Relaxed point defects in ZrCo (Pm-3m)

Each is one defect in a periodic cell, named by the atoms that it adds and removes. Nearby atoms may have rearranged, and its site needn't be the most stable one. Unless it was free, the lattice is the bulk crystal's, which may come from another functional.

One Co vacancy (Co26Zr27, net moment 24 μB), relaxed in r2SCAN:
53
Lattice="9.6278 0 0 0 9.6278 0 0 0 9.6278" pbc="T T T"
Zr 0.027 0.027 0.027
Zr 3.182 0.027 0.027
Zr 0.027 3.182 0.027
Zr 3.182 3.182 0.027
Zr 6.419 6.419 0.001
Co 4.855 1.605 1.605
Co 7.982 1.605 1.605
Co 4.81 4.81 1.605
Co 8.027 4.81 1.605
Co 1.605 4.855 1.605
Co 1.605 7.982 1.605
Co 4.81 8.027 1.605
Co 8.027 8.027 1.605
Zr 0.027 0.027 3.182
Zr 3.182 0.027 3.182
Zr 0.027 3.182 3.182
Zr 3.182 3.182 3.182
Zr 6.419 3.212 3.212
Zr 3.212 6.419 3.212
Zr 6.419 6.419 3.208
Zr 9.625 6.419 3.212
Zr 6.419 9.625 3.212
Co 4.81 1.605 4.81
Co 8.027 1.605 4.81
Co 1.605 4.81 4.81
Co 4.801 4.801 4.801
Co 8.036 4.801 4.801
Co 1.605 8.027 4.81
Co 4.801 8.036 4.801
Co 8.036 8.036 4.801
Co 1.605 1.605 4.855
Zr 6.419 0.001 6.419
Zr 3.212 3.212 6.419
Zr 6.419 3.208 6.419
Zr 9.625 3.212 6.419
Zr 0.001 6.419 6.419
Zr 3.208 6.419 6.419
Zr 6.419 6.419 6.419
Zr 3.212 9.625 6.419
Zr 9.625 9.625 6.419
Co 1.605 1.605 7.982
Co 4.81 1.605 8.027
Co 8.027 1.605 8.027
Co 1.605 4.81 8.027
Co 4.801 4.801 8.036
Co 8.036 4.801 8.036
Co 1.605 8.027 8.027
Co 4.801 8.036 8.036
Co 8.036 8.036 8.036
Zr 6.419 3.212 9.625
Zr 3.212 6.419 9.625
Zr 9.625 6.419 9.625
Zr 6.419 9.625 9.625
